Relaxed surfaces of ZrSSe2 (P21/m)

Miller indices refer to the conventional cell with roughly a = 5.3 Å, b = 3.7 Å, c = 9.3 Å, beta = 97.5°. A slab's termination, or an adsorbate's site, needn't be the most stable one. Unless it was free, the lattice is the bulk crystal's, which may come from another functional.

A (001) slab (2 S, 4 Se and 2 Zr atoms), relaxed in r2SCAN+rVV10:
8
Lattice="3.7092 0 0 0 5.2883 0 0 0 21.132" pbc="T T F"
Se 0.927 0.46 7.535
Se 0.927 3.418 7.541
Zr 2.782 4.586 9.209
S 2.782 1.941 10.1
S 0.927 4.586 11.032
Zr 0.927 1.941 11.923
Se 2.782 0.779 13.597
Se 2.782 3.109 13.591

A (001) slab with H added as an adsorbate (1 H, 4 S, 8 Se and 4 Zr atoms), relaxed in r2SCAN+rVV10 with the first 8 atoms held:
17
Lattice="3.7092 5.2883 0 -3.7092 5.2883 0 0 0 21.132" pbc="T T F"
Se 0.927 3.418 6.291
Se -2.782 5.748 6.285
Se 0.927 5.748 6.285
Se 0.927 8.707 6.291
Zr -0.927 4.586 7.959
Zr 2.782 4.586 7.959
S -0.927 1.941 8.85
S -0.927 7.229 8.85
S -2.792 4.584 9.763
S 0.937 4.586 9.762
Zr 0.888 1.923 10.691
Zr 0.966 7.212 10.692
Se -0.928 8.691 12.184
Se -0.926 3.282 12.291
Se -0.927 5.968 12.254
Se 2.782 6.055 12.403
H -0.938 8.41 13.625

A (001) slab with H added as an adsorbate (1 H, 4 S, 8 Se and 4 Zr atoms, net moment 0.1 μB), relaxed in r2SCAN+rVV10 with the first 8 atoms held:
17
Lattice="3.7092 5.2883 0 -3.7092 5.2883 0 0 0 21.132" pbc="T T F"
Se 0.927 3.418 6.291
Se -2.782 5.748 6.285
Se 0.927 5.748 6.285
Se 0.927 8.707 6.291
Zr -0.927 4.586 7.959
Zr 2.782 4.586 7.959
S -0.927 1.941 8.85
S -0.927 7.229 8.85
S -2.791 4.573 9.784
S 0.956 4.72 9.807
Zr 0.885 1.809 10.716
Zr 0.927 7.283 10.755
H 1.644 3.949 10.87
Se -0.904 3.214 12.321
Se -0.92 5.962 12.332
Se 2.764 5.981 12.391
Se -0.968 8.521 12.36

A (001) slab with H added as an adsorbate (1 H, 4 S, 8 Se and 4 Zr atoms, net moment 0.1 μB), relaxed in r2SCAN+rVV10 with the first 8 atoms held:
17
Lattice="3.7092 5.2883 0 -3.7092 5.2883 0 0 0 21.132" pbc="T T F"
Se 0.927 3.418 6.291
Se -2.782 5.748 6.285
Se 0.927 5.748 6.285
Se 0.927 8.707 6.291
Zr -0.927 4.586 7.959
Zr 2.782 4.586 7.959
S -0.927 1.941 8.85
S -0.927 7.229 8.85
S -2.785 4.594 9.779
S 0.942 4.588 9.793
Zr 0.883 1.955 10.65
Zr 0.935 7.251 10.676
Se -0.944 3.29 12.331
Se -0.917 6.043 12.323
H 1.455 3.413 12.39
Se 2.807 6.059 12.352
Se -0.75 8.631 12.602
